Relaxed surfaces of Ba3Pt7Au8 (Cmmm)

Miller indices refer to the conventional cell with roughly a = 5.6 Å, b = 9.9 Å, c = 13.4 Å. A slab's termination, or an adsorbate's site, needn't be the most stable one. Unless it was free, the lattice is the bulk crystal's, which may come from another functional.

A (010) slab (24 Au, 9 Ba and 21 Pt atoms), relaxed in r2SCAN with the first 18 atoms held:
54
Lattice="5.628 0 0 0 13.4113 0 0 0 28.9333" pbc="T T F"
Pt 0 0 12.842
Ba 2.814 2.144 12.842
Au 0 4.482 12.842
Ba 2.814 6.706 12.842
Au 0 8.929 12.842
Ba 2.814 11.268 12.842
Au 0 2.228 14.533
Au 0 11.184 14.533
Au 0 6.706 14.587
Pt 1.407 0 15.312
Pt 4.221 0 15.312
Pt 1.407 4.46 15.312
Pt 4.221 4.46 15.312
Pt 1.407 8.951 15.312
Pt 4.221 8.951 15.312
Au 2.814 6.706 16.037
Au 2.814 2.228 16.092
Au 2.814 11.184 16.092
Ba 0 2.148 7.936
Au 2.814 4.476 7.869
Ba 0 6.706 7.896
Au 2.814 8.935 7.869
Ba 0 11.263 7.936
Pt 2.814 0 8.057
Au 2.814 2.246 9.573
Au 2.814 6.706 9.597
Au 2.814 11.165 9.573
Pt 1.407 0 10.417
Pt 4.221 0 10.417
Pt 1.414 4.465 10.365
Pt 4.214 4.465 10.365
Pt 1.414 8.946 10.365
Pt 4.214 8.946 10.365
Au 0 2.239 11.129
Au 0 6.706 11.055
Au 0 11.172 11.129
Pt 2.814 0 17.71
Ba 0 2.192 17.784
Au 2.814 4.482 17.789
Ba 0 6.706 17.848
Au 2.814 8.93 17.789
Ba 0 11.219 17.784
Au 2.814 2.241 19.875
Au 2.814 11.17 19.875
Pt 1.369 0 20.034
Pt 4.259 0 20.034
Au 2.814 6.706 20.025
Pt 1.359 4.468 20.153
Pt 4.269 4.468 20.153
Pt 1.359 8.943 20.153
Pt 4.269 8.943 20.153
Au 0 2.216 20.893
Au 0 11.195 20.893
Au 0 6.706 20.955

A (010) slab (24 Au, 9 Ba and 21 Pt atoms), relaxed in r2SCAN with the first 21 atoms held:
54
Lattice="5.628 0 0 0 13.4113 0 0 0 30.6246" pbc="T T F"
Au 2.814 2.228 12.842
Au 2.814 11.184 12.842
Au 2.814 6.706 12.896
Pt 1.407 0 13.621
Pt 4.221 0 13.621
Pt 1.407 4.46 13.621
Pt 4.221 4.46 13.621
Pt 1.407 8.951 13.621
Pt 4.221 8.951 13.621
Au 0 6.706 14.346
Au 0 2.228 14.4
Au 0 11.184 14.4
Pt 0 0 16.092
Ba 2.814 2.144 16.092
Au 0 4.482 16.092
Ba 2.814 6.706 16.092
Au 0 8.929 16.092
Ba 2.814 11.268 16.092
Au 0 2.228 17.783
Au 0 6.706 17.837
Au 0 11.184 17.783
Au 0 6.646 8.018
Au 0 11.201 8.098
Pt 1.343 8.914 8.759
Pt 4.285 8.914 8.759
Pt 1.342 4.43 8.868
Pt 4.286 4.43 8.868
Au 2.814 6.698 8.852
Au 2.814 11.126 8.965
Pt 1.359 13.407 8.984
Pt 4.269 13.407 8.984
Au 2.814 2.223 9.128
Ba 0 2.213 11.048
Ba 0 6.708 11.105
Au 2.814 8.926 11.126
Au 2.814 4.472 11.182
Ba 0 11.198 11.174
Pt 2.814 0.007 11.257
Pt 1.405 13.401 18.521
Pt 4.223 13.401 18.521
Pt 1.405 4.485 18.567
Pt 4.223 4.485 18.567
Pt 1.414 8.951 18.562
Pt 4.214 8.951 18.562
Au 2.814 2.255 19.248
Au 2.814 6.715 19.378
Au 2.814 11.184 19.396
Pt 2.814 0.047 20.895
Ba 0 2.222 20.97
Ba 0 6.772 21.034
Ba 0 11.391 21.028
Au 2.814 4.488 21.061
Au 2.814 8.963 21.055
Au 2.814 2.159 22.513

A (021) slab (24 Au, 9 Ba and 21 Pt atoms), relaxed in r2SCAN with the first 18 atoms held:
54
Lattice="5.628 0 0 2.814 14.2927 0 0 0 28.9776" pbc="T T F"
Au 2.814 0.742 12.537
Ba 5.628 5.428 12.613
Pt 4.221 12.67 12.577
Pt 7.035 12.67 12.577
Au 2.814 10.313 12.673
Pt 2.814 3.417 13.354
Au 5.628 10.814 14.034
Ba 5.628 1.406 14.095
Pt 4.221 8.456 14.13
Pt 7.035 8.456 14.13
Au 2.814 6.092 14.171
Au 5.628 13.504 14.903
Au 5.628 6.631 15.633
Au 2.814 1.912 15.711
Pt 1.407 4.271 15.672
Pt 4.221 4.271 15.672
Ba 2.814 11.418 15.672
Au 5.628 9.331 16.441
Au 2.814 13.461 7.88
Ba 2.814 3.591 8.091
Au 5.628 8.693 8.125
Pt 4.267 11.086 8.119
Pt 6.989 11.086 8.119
Pt 5.628 1.678 8.848
Au 2.814 8.942 8.982
Au 5.628 4.404 9.483
Pt 1.364 6.738 9.491
Pt 4.264 6.738 9.491
Ba 5.628 13.783 9.469
Au 2.814 11.787 10.319
Au 2.814 4.94 10.957
Ba 5.628 9.668 11.011
Au 5.628 0.216 11.144
Pt 1.414 2.587 11.051
Pt 4.214 2.587 11.051
Au 2.814 7.652 11.756
Au 5.628 2.411 17.13
Pt 1.402 0.072 17.212
Pt 4.226 0.072 17.212
Ba 2.814 7.16 17.223
Au 5.628 12.048 17.356
Pt 5.628 5.082 17.876
Pt 4.199 10.161 18.702
Pt 7.057 10.161 18.702
Ba 2.814 3.106 18.769
Au 2.814 12.578 18.752
Au 5.628 7.944 19.234
Au 5.628 0.953 19.572
Pt 1.45 5.799 20.031
Pt 4.178 5.799 20.031
Au 2.814 8.171 20.176
Au 5.628 3.501 20.377
Ba 5.628 12.876 20.412
Au 2.814 10.87 20.984

A (011) slab (48 Au, 18 Ba and 42 Pt atoms), relaxed in r2SCAN:
108
Lattice="5.628 0 0 0 33.3189 0 0 0 27.7342" pbc="T T F"
Pt 1.473 1.599 8.301
Pt 4.155 1.599 8.301
Au 2.814 10.381 8.38
Ba 2.814 4.575 8.499
Au 2.814 26.815 8.549
Au 2.814 13.082 8.585
Au 2.814 15.933 8.598
Au 2.814 32.459 8.617
Au 2.814 29.528 8.685
Ba 2.814 21.105 8.91
Pt 1.358 8.212 9.25
Pt 4.27 8.212 9.25
Au 0 32.939 9.337
Au 0 16.967 9.493
Pt 1.361 24.668 9.467
Pt 4.267 24.668 9.467
Ba 0 11.291 9.62
Au 0 5.912 9.704
Pt 0 3.163 9.827
Ba 0 27.794 9.765
Au 0 22.378 9.97
Pt 0 19.581 10.099
Pt 1.385 14.712 10.521
Pt 4.243 14.712 10.521
Pt 1.426 31.067 10.59
Pt 4.202 31.067 10.59
Au 2.814 6.721 11.025
Ba 2.814 1.05 11.143
Au 2.814 9.601 11.161
Au 2.814 12.434 11.268
Ba 2.814 17.698 11.318
Au 2.814 23.256 11.308
Au 2.814 26.082 11.377
Au 2.814 28.861 11.435
Pt 1.418 4.486 11.72
Pt 4.21 4.486 11.72
Pt 1.408 21.027 11.989
Pt 4.22 21.027 11.989
Au 0 13.156 12.274
Ba 0 7.651 12.429
Au 0 29.675 12.443
Au 0 2.225 12.453
Au 0 32.617 12.453
Au 0 15.962 12.598
Au 0 18.798 12.747
Ba 0 24.22 12.691
Pt 1.418 11.007 13.154
Pt 4.21 11.007 13.154
Pt 1.407 27.523 13.368
Pt 4.221 27.523 13.368
Au 2.814 3.129 13.655
Pt 2.814 5.924 13.734
Au 2.814 8.714 13.819
Ba 2.814 14.193 13.867
Au 2.814 19.672 13.915
Ba 2.814 30.852 13.867
Pt 2.814 22.461 14
Au 2.814 25.257 14.079
Pt 1.407 0.862 14.366
Pt 4.221 0.862 14.366
Pt 1.418 17.378 14.581
Pt 4.21 17.378 14.581
Ba 0 4.166 15.043
Au 0 9.587 14.987
Au 0 12.423 15.137
Ba 0 20.734 15.305
Au 0 26.161 15.281
Au 0 29.088 15.282
Au 0 32.03 15.291
Au 0 15.229 15.46
Pt 1.408 7.358 15.745
Pt 4.22 7.358 15.745
Pt 1.418 23.9 16.014
Pt 4.21 23.9 16.014
Au 2.814 32.844 16.299
Au 2.814 2.303 16.357
Au 2.814 5.13 16.426
Ba 2.814 10.687 16.416
Au 2.814 15.952 16.466
Au 2.814 18.785 16.573
Ba 2.814 27.335 16.591
Au 2.814 21.665 16.709
Pt 1.426 30.638 17.145
Pt 4.202 30.638 17.145
Pt 1.385 13.673 17.213
Pt 4.243 13.673 17.213
Pt 0 8.805 17.635
Au 0 6.007 17.764
Pt 0 25.223 17.908
Ba 0 0.592 17.969
Au 0 22.474 18.03
Ba 0 17.095 18.114
Au 0 11.419 18.242
Pt 1.361 3.718 18.267
Pt 4.267 3.718 18.267
Au 0 28.766 18.397
Pt 1.358 20.174 18.484
Pt 4.27 20.174 18.484
Ba 2.814 7.28 18.824
Au 2.814 32.177 19.049
Au 2.814 12.453 19.136
Au 2.814 15.303 19.15
Au 2.814 29.245 19.118
Au 2.814 1.571 19.185
Ba 2.814 23.811 19.235
Au 2.814 18.004 19.354
Pt 1.473 26.787 19.433
Pt 4.155 26.787 19.433

A (203) slab (40 Au, 15 Ba and 35 Pt atoms), relaxed in r2SCAN with the first 36 atoms held:
90
Lattice="9.8831 0 0 -4.9415 15.847 0 0 0 26.5717" pbc="T T F"
Ba 4.942 2.683 11.43
Au 1.691 2.612 11.474
Au 8.192 2.612 11.474
Pt 2.471 5.247 11.479
Pt 7.412 5.247 11.479
Ba 0 7.81 11.527
Au 3.25 7.881 11.483
Au 6.633 7.881 11.483
Pt -2.471 10.52 11.484
Pt 2.471 10.52 11.484
Au -1.746 13.17 11.479
Au 1.746 13.17 11.479
Ba 4.942 13.17 11.479
Pt -2.471 15.82 11.473
Pt 2.471 15.82 11.473
Au 0 0.704 12.676
Pt 4.942 5.996 12.669
Au 0 11.289 12.663
Ba 0 4.182 13.811
Pt 2.471 1.472 13.855
Pt 7.412 1.472 13.855
Au 3.25 4.111 13.856
Au 6.633 4.111 13.856
Pt 2.471 6.746 13.86
Pt 7.412 6.746 13.86
Ba 4.942 9.309 13.909
Au -1.691 9.38 13.864
Au 1.691 9.38 13.864
Pt -2.471 12.02 13.865
Pt 2.471 12.02 13.865
Au -3.196 14.669 13.86
Ba 0 14.669 13.86
Au 3.196 14.669 13.86
Au 4.942 12.788 15.044
Au 4.942 2.203 15.057
Pt 0 7.495 15.051
Au 0 8.464 8.304
Au 4.942 13.757 8.294
Pt 4.942 3.192 8.372
Ba 0 1.265 8.88
Ba 0 11.696 8.94
Au 3.27 1.159 9.021
Au 6.614 1.159 9.021
Ba 4.942 6.345 8.96
Au -1.667 6.424 9.044
Au 1.667 6.424 9.044
Au -3.206 11.736 9.045
Au 3.206 11.736 9.045
Pt 2.545 3.847 9.202
Pt 7.338 3.847 9.202
Pt -2.433 9.103 9.186
Pt 2.433 9.103 9.186
Pt -2.514 14.416 9.169
Pt 2.514 14.416 9.169
Pt 0 4.464 10.206
Au 4.942 9.784 10.194
Au 0 15.035 10.213
Ba 4.942 5.698 16.136
Ba 0 0.34 16.23
Pt 2.481 2.97 16.212
Pt 7.402 2.97 16.212
Pt -2.482 8.221 16.203
Pt 2.482 8.221 16.203
Ba 0 10.847 16.241
Pt -2.483 13.516 16.22
Pt 2.483 13.516 16.22
Au 3.279 0.337 16.267
Au 6.604 0.337 16.267
Au -1.618 5.621 16.252
Au 1.618 5.621 16.252
Au -3.316 10.892 16.256
Au 3.316 10.892 16.256
Pt 4.942 8.888 17.384
Au 0 3.578 17.477
Au 0 14.134 17.466
Pt 2.455 4.379 18.503
Pt 7.428 4.379 18.503
Pt -2.547 9.606 18.507
Pt 2.547 9.606 18.507
Pt -2.448 14.904 18.517
Pt 2.448 14.904 18.517
Au 1.753 1.646 18.634
Au 8.13 1.646 18.634
Au 3.341 6.926 18.628
Au 6.542 6.926 18.628
Ba 0 7.38 18.607
Au -1.746 12.186 18.634
Au 1.746 12.186 18.634
Ba 4.942 2.253 18.655
Ba 4.942 12.626 18.685

A (111) slab (48 Au, 18 Ba and 42 Pt atoms), relaxed in r2SCAN:
108
Lattice="5.6866 0 0 -0.1166 28.5503 0 0 0 29.5839" pbc="T T F"
Pt -0.009 26.659 8.122
Ba 2.754 28.477 8.488
Au 0.046 5.116 8.673
Au 2.816 19.292 8.667
Au 5.51 24.035 8.674
Pt 1.444 7.466 8.846
Au 4.197 7.48 8.829
Ba -0.001 14.602 8.769
Au 1.294 21.701 8.784
Pt 4.21 21.662 8.799
Au 2.791 9.868 8.891
Pt 0.042 2.589 9.5
Pt 2.834 16.754 9.493
Au 2.829 23.681 10.041
Ba 2.854 4.64 10.096
Au 0.042 9.478 10.056
Au 2.838 14.083 10.116
Ba -0.057 18.969 10.136
Au -0.115 28.492 10.066
Pt 1.474 11.767 10.288
Pt 4.248 11.753 10.302
Pt 1.381 25.996 10.293
Pt 4.242 26.003 10.271
Pt 2.9 20.99 11.015
Pt 0.132 6.758 11.054
Au 1.488 1.684 11.732
Pt 4.332 1.682 11.71
Au 5.631 4.114 11.713
Pt 1.411 15.931 11.695
Au 2.728 18.344 11.708
Ba -0.021 23.145 11.741
Au 2.858 27.867 11.695
Ba 2.88 8.857 11.811
Au 0.059 13.557 11.761
Au 4.262 15.948 11.759
Pt 0.06 10.889 12.525
Pt 2.844 25.175 12.47
Ba 2.889 12.903 13.23
Pt 1.421 20.175 13.246
Au 2.805 22.548 13.243
Ba -0.005 27.232 13.193
Au 3.016 3.497 13.282
Au 1.502 5.866 13.306
Pt 4.331 5.905 13.287
Au 0.019 8.278 13.302
Au 0.117 17.76 13.285
Au 4.28 20.134 13.278
Pt 2.983 0.855 14.008
Pt 0.077 15.122 14.03
Au 2.817 26.751 14.71
Ba 0.117 2.949 14.792
Pt 1.51 10.083 14.827
Pt 4.35 10.083 14.826
Au 0.027 12.465 14.769
Ba 2.902 17.224 14.792
Au 0.089 21.983 14.815
Pt 1.453 24.365 14.758
Pt 4.294 24.365 14.757
Au 2.986 7.697 14.874
Pt 2.937 5.043 15.575
Pt 0.04 19.326 15.554
Au 4.418 0.032 16.278
Au 2.904 2.401 16.302
Au 2.998 11.9 16.341
Au 1.523 14.314 16.306
Pt 4.382 14.273 16.337
Au 0 16.688 16.299
Au 0.098 26.17 16.282
Pt 1.472 28.543 16.297
Ba 0.122 7.216 16.391
Ba 2.915 21.545 16.354
Pt 2.959 9.273 17.114
Pt 0.056 23.559 17.059
Ba 0.138 11.303 17.843
Au 1.542 18.5 17.825
Au 0.058 20.891 17.823
Ba 2.923 25.591 17.772
Au 0.288 1.784 17.871
Pt 1.588 4.216 17.874
Au 4.432 4.213 17.852
Au 2.946 6.581 17.889
Au 3.075 16.104 17.876
Pt 4.392 18.517 17.889
Pt -0.015 27.69 18.53
Pt 2.904 13.458 18.569
Pt 1.561 8.445 19.313
Pt 4.423 8.452 19.291
Pt 1.555 22.695 19.282
Pt 4.329 22.68 19.296
Ba 0.173 15.479 19.448
Ba 3.066 1.257 19.488
Au 0.231 5.956 19.518
Au 2.974 10.766 19.543
Au 2.965 20.365 19.468
Au 0.075 24.97 19.528
Pt 0.191 3.308 20.084
Pt 2.969 17.694 20.091
Au 3.012 24.579 20.693
Pt 4.359 26.982 20.737
Au 4.509 12.747 20.8
Pt 1.593 12.786 20.785
Ba 0.118 19.846 20.815
Au 1.606 26.967 20.755
Au 0.187 0.781 20.911
Au 0.293 10.413 20.91
Au 2.987 15.156 20.917
Ba 3.049 5.971 21.096
Pt 0.126 7.789 21.462

A (130) slab (32 Au, 12 Ba and 28 Pt atoms), relaxed in r2SCAN with the first 30 atoms held:
72
Lattice="9.7819 0 0 0 13.4113 0 0 0 27.1724" pbc="T T F"
Au 1.71 2.228 12.127
Au 1.682 6.706 12.08
Au 1.71 11.184 12.127
Pt 0.102 0 12.165
Ba 4.993 2.144 12.165
Au 8.276 2.228 12.203
Pt 0.102 4.46 12.165
Ba 4.993 6.706 12.165
Au 8.303 6.706 12.25
Pt 0.102 8.951 12.165
Au 8.276 11.184 12.203
Ba 4.993 11.268 12.165
Pt 2.564 0 13.586
Pt 7.455 0 13.586
Au 2.564 4.482 13.586
Pt 7.455 4.46 13.586
Au 2.564 8.929 13.586
Pt 7.455 8.951 13.586
Au 6.607 6.706 14.923
Pt 5.027 0 15.008
Ba 0.136 2.144 15.008
Au 3.419 2.228 15.046
Au 6.635 2.228 14.97
Pt 5.027 4.46 15.008
Ba 0.136 6.706 15.008
Pt 5.027 8.951 15.008
Au 3.419 11.184 15.046
Au 6.635 11.184 14.97
Ba 0.136 11.268 15.008
Au 3.446 6.706 15.093
Au 2.428 4.533 8.072
Pt 7.439 4.447 8.206
Pt 2.46 13.361 8.271
Au 6.437 6.778 9.144
Au 6.493 2.132 9.221
Au 3.468 2.247 9.214
Ba 0.071 2.234 9.265
Ba 0.012 6.555 9.29
Au 3.404 6.788 9.336
Au 3.437 11.07 9.263
Pt 4.966 4.482 9.432
Au 6.481 11.181 9.386
Ba 0.102 11.344 9.376
Pt 4.955 13.387 9.524
Pt 4.98 8.94 9.562
Au 7.476 8.907 10.682
Pt 7.406 0.009 10.772
Pt 2.564 4.456 10.794
Au 7.406 4.473 10.839
Pt 2.548 8.956 10.766
Pt 2.537 0.007 10.864
Au 7.523 8.943 16.346
Pt 7.462 13.402 16.315
Pt 2.628 4.464 16.428
Pt 2.579 8.957 16.371
Pt 2.555 13.402 16.387
Au 7.485 4.487 16.468
Pt 0.232 4.467 17.611
Pt 0.143 0.022 17.651
Au 1.715 2.228 17.745
Ba 5.075 2.067 17.793
Au 1.763 6.64 17.84
Pt 0.194 8.907 17.754
Au 1.701 11.246 17.828
Ba 5.129 6.842 17.882
Ba 5.154 11.16 17.902
Au 8.474 2.353 17.98
Au 8.505 6.585 18.037
Au 8.537 11.161 18.15
Pt 7.45 0.069 18.904
Pt 7.463 8.852 18.988
Au 2.696 8.966 19.074

A (112) slab (48 Au, 18 Ba and 42 Pt atoms), relaxed in r2SCAN:
108
Lattice="5.6866 0 0 -0.2332 33.1984 0 0 0 27.654" pbc="T T F"
Pt 1.306 31.605 8.201
Pt 3.992 31.642 8.247
Au 2.779 0.857 8.542
Au 2.412 17.543 8.505
Au 2.84 6.301 8.639
Au 2.726 22.879 8.588
Ba 2.66 28.727 8.551
Pt 2.82 3.605 8.723
Pt 2.728 20.219 8.707
Ba 2.753 12.188 8.851
Au 1.299 8.569 9.333
Au 1.19 25.13 9.261
Pt 4.126 25.135 9.295
Pt 4.228 8.576 9.355
Ba -0.148 21.895 9.646
Au 0.068 0.046 9.74
Ba -0.033 5.297 9.654
Au 0.133 16.288 9.664
Au 5.569 10.886 9.841
Au 5.465 27.441 9.756
Pt -0.163 30.177 9.861
Pt -0.006 13.645 9.97
Au 4.183 18.637 10.489
Pt 1.434 2.203 10.587
Au 4.268 2.187 10.592
Pt 1.279 18.731 10.587
Au 2.74 4.539 11.225
Au 2.847 9.996 11.248
Au 2.625 21.086 11.201
Pt 2.787 23.815 11.232
Au 2.725 26.58 11.153
Ba 2.657 32.137 11.153
Pt 2.902 7.245 11.288
Ba 2.86 15.615 11.251
Pt 1.288 28.86 11.761
Pt 4.097 28.864 11.758
Pt 1.396 12.245 11.889
Pt 4.234 12.279 11.866
Au -0.201 31.135 12.45
Pt 0.073 0.709 12.476
Au -0.032 14.547 12.545
Pt -0.039 17.307 12.492
Au -0.004 20.076 12.525
Ba -0.127 25.673 12.492
Au 0.114 3.499 12.566
Ba -0.009 9.074 12.583
Pt 1.441 5.814 13.227
Au 4.295 5.78 13.216
Au 4.166 22.34 13.168
Pt 1.324 22.389 13.182
Ba 2.902 2.536 13.827
Au 2.873 13.581 13.844
Ba 2.785 19.135 13.827
Au 2.697 24.689 13.81
Pt 2.719 27.431 13.777
Au 2.757 30.162 13.771
Au 2.813 8.108 13.883
Pt 2.851 10.839 13.877
Au 1.275 32.49 14.438
Pt 4.129 32.457 14.427
Au 1.404 15.931 14.486
Pt 4.246 15.882 14.472
Au 0.003 1.573 15.088
Au -0.113 18.194 15.129
Au -0.085 23.724 15.109
Ba -0.108 29.197 15.071
Pt 0.043 4.363 15.178
Au 0.085 7.135 15.204
Ba 0.01 12.597 15.162
Pt -0.078 20.964 15.162
Pt 1.336 25.991 15.788
Pt 4.174 26.025 15.765
Pt 1.473 9.406 15.896
Pt 4.282 9.41 15.893
Au 3.064 0.533 16.429
Pt 2.783 14.455 16.422
Ba 2.71 22.655 16.403
Au 2.723 28.274 16.406
Pt 2.668 31.026 16.366
Ba 2.913 6.134 16.501
Au 2.845 11.691 16.501
Au 2.945 17.184 16.453
Au 1.535 2.884 17.062
Pt 4.369 2.869 17.067
Pt 4.291 19.54 17.067
Au 1.387 19.633 17.165
Pt -0.11 24.625 17.684
Pt 0.046 8.093 17.793
Au 0.001 27.384 17.813
Au 0.048 5.026 17.914
Au 0.105 10.829 17.898
Ba 0.031 16.376 18.008
Au 5.437 21.983 17.99
Ba -0.084 32.973 18
Pt 1.342 29.694 18.299
Au 4.271 29.701 18.321
Pt 1.444 13.136 18.359
Au 4.38 13.141 18.393
Ba 2.817 26.082 18.803
Pt 2.983 1.467 18.931
Pt 2.842 18.051 18.947
Au 2.73 31.969 19.015
Au 3.024 4.215 19.112
Ba 2.91 9.544 19.103
Au 2.844 15.392 19.066
Au 3.158 20.727 19.149
Pt 1.578 6.628 19.407
Pt 4.264 6.666 19.453

A (131) slab (32 Au, 12 Ba and 28 Pt atoms), relaxed in r2SCAN with the first 25 atoms held:
72
Lattice="9.7819 0 0 4.8571 13.7093 0 0 0 27.8547" pbc="T T F"
Pt 9.884 6.988 12.076
Au 2.564 2.321 12.54
Pt 7.455 2.3 12.536
Au 11.492 9.18 12.502
Au 8.276 9.164 12.577
Ba 4.993 9.254 12.557
Pt 9.884 11.351 13.001
Ba 4.993 13.448 13.446
Au 11.492 13.538 13.426
Au 2.564 6.671 13.463
Pt 7.455 6.693 13.467
Au 8.276 13.522 13.501
Pt 5.027 2.005 13.926
Au 6.607 4.219 14.309
Ba 9.918 4.201 14.392
Pt 7.455 11.056 14.392
Pt 12.346 11.056 14.392
Au 3.446 4.184 14.475
Pt 5.027 6.398 14.858
Pt 2.598 1.71 15.317
Au 7.489 1.732 15.322
Au 6.635 8.59 15.284
Ba 9.918 8.664 15.338
Au 3.419 8.574 15.358
Pt 5.027 10.761 15.783
Au 12.278 7.797 8.11
Au 3.427 5.225 8.845
Ba 9.93 5.203 8.876
Pt 4.944 7.483 9.495
Au 13.193 9.856 9.742
Au 7.437 2.826 9.823
Au 6.46 9.739 9.812
Pt 2.564 2.916 9.874
Ba 9.858 9.794 9.86
Au 1.656 0.392 10.518
Pt 5.007 11.889 10.496
Au 8.349 0.336 10.646
Ba 4.953 0.557 10.705
Au 7.376 7.26 10.652
Pt 12.326 7.278 10.75
Pt 9.888 2.601 11.15
Au 8.289 4.798 11.641
Au 11.454 4.826 11.568
Ba 5.027 4.872 11.559
Pt 12.333 11.64 11.648
Pt 7.453 11.658 11.616
Pt 2.532 6.117 16.212
Au 7.474 6.101 16.215
Au 6.621 12.955 16.208
Au 13.258 12.935 16.312
Ba 9.928 12.95 16.259
Pt 10.016 1.388 16.746
Pt 7.516 10.504 17.036
Pt 12.339 10.515 17.026
Au 1.723 3.666 17.146
Ba 5.048 3.689 17.254
Au 8.573 3.524 17.445
Pt 9.956 5.851 17.489
Pt 7.522 1.124 17.992
Au 2.759 1.199 18.054
Au 11.531 7.931 18.109
Ba 5.137 8.158 18.228
Au 8.532 7.984 18.397
Pt 9.953 10.296 18.35
Pt 7.554 5.552 18.85
Ba 5.1 12.428 19.111
Au 11.52 12.505 19.133
Pt 5.19 1.071 19.229
Au 8.554 12.588 19.233
Pt 12.419 10.023 19.553
Pt 7.505 10.173 19.591
Au 6.87 3.116 19.763

A (010) slab (48 Au, 18 Ba and 42 Pt atoms), relaxed in r2SCAN:
108
Lattice="5.628 0 0 0 26.8225 0 0 0 30.6246" pbc="T T F"
Ba 0 14.994 7.901
Au 2.814 17.935 7.904
Ba 0 20.127 7.924
Au 2.814 22.478 7.944
Pt 2.814 13.405 8.176
Ba 0 24.997 8.184
Au 2.814 11.098 9.549
Au 2.814 15.703 9.548
Au 2.814 6.684 9.643
Au 2.814 20.167 9.601
Au 2.814 2.195 9.735
Au 2.814 24.655 9.701
Pt 1.453 8.925 10.422
Pt 4.175 8.925 10.422
Pt 1.423 17.915 10.401
Pt 4.205 17.915 10.401
Pt 1.413 22.383 10.413
Pt 4.215 22.383 10.413
Pt 1.457 4.451 10.454
Pt 4.171 4.451 10.454
Pt 1.426 13.428 10.496
Pt 4.202 13.428 10.496
Au 0 6.689 10.636
Pt 1.441 26.803 10.561
Pt 4.187 26.803 10.561
Au 0 2.226 10.825
Au 0 11.158 10.777
Au 0 15.683 11.073
Au 0 20.141 11.079
Au 0 24.581 11.256
Ba 2.814 6.696 12.738
Au 0 4.471 12.826
Au 0 8.896 12.784
Ba 2.814 11.17 12.75
Pt 0 13.411 12.826
Ba 2.814 15.564 12.842
Pt 0 0.014 12.94
Ba 2.814 2.236 12.859
Au 0 17.915 12.853
Ba 2.814 20.114 12.866
Au 0 22.329 12.904
Ba 2.814 24.708 12.968
Au 0 11.174 14.45
Au 0 15.646 14.509
Au 0 2.228 14.555
Au 0 6.696 14.564
Au 0 20.119 14.641
Au 0 24.593 14.609
Pt 1.412 13.411 15.24
Pt 4.216 13.411 15.24
Pt 1.403 4.459 15.314
Pt 4.225 4.459 15.314
Pt 1.404 8.949 15.26
Pt 4.224 8.949 15.26
Pt 1.411 17.87 15.31
Pt 4.217 17.87 15.31
Pt 1.402 0 15.384
Pt 4.226 0 15.384
Pt 1.41 22.361 15.365
Pt 4.218 22.361 15.365
Au 2.814 6.708 15.983
Au 2.814 11.182 16.015
Au 2.814 2.234 16.116
Au 2.814 15.639 16.069
Au 2.814 20.108 16.061
Au 2.814 24.585 16.175
Au 2.814 8.918 17.721
Ba 0 11.297 17.657
Pt 2.814 13.425 17.685
Pt 2.814 0 17.798
Ba 0 2.152 17.782
Au 2.814 4.503 17.772
Ba 0 6.703 17.758
Ba 0 15.647 17.766
Au 2.814 17.882 17.799
Au 2.814 22.307 17.84
Ba 0 20.107 17.887
Ba 0 24.581 17.874
Au 2.814 11.17 19.369
Au 2.814 6.73 19.545
Au 2.814 2.272 19.552
Au 2.814 15.637 19.799
Au 2.814 24.569 19.848
Au 2.814 20.1 19.989
Pt 1.388 0.016 20.128
Pt 4.24 0.016 20.128
Pt 1.373 13.392 20.064
Pt 4.255 13.392 20.064
Pt 1.391 4.503 20.224
Pt 4.237 4.503 20.224
Pt 1.401 8.972 20.211
Pt 4.227 8.972 20.211
Pt 1.357 17.862 20.171
Pt 4.271 17.862 20.171
Pt 1.361 22.336 20.203
Pt 4.267 22.336 20.203
Au 0 11.244 20.924
Au 0 15.606 20.889
Au 0 6.756 21.024
Au 0 20.096 20.982
Au 0 2.291 21.077
Au 0 24.509 21.076
Ba 2.814 11.586 22.441
Pt 0 26.817 22.449
Ba 2.814 1.582 22.724
Au 0 4.524 22.72
Ba 2.814 6.716 22.7
Au 0 9.067 22.681
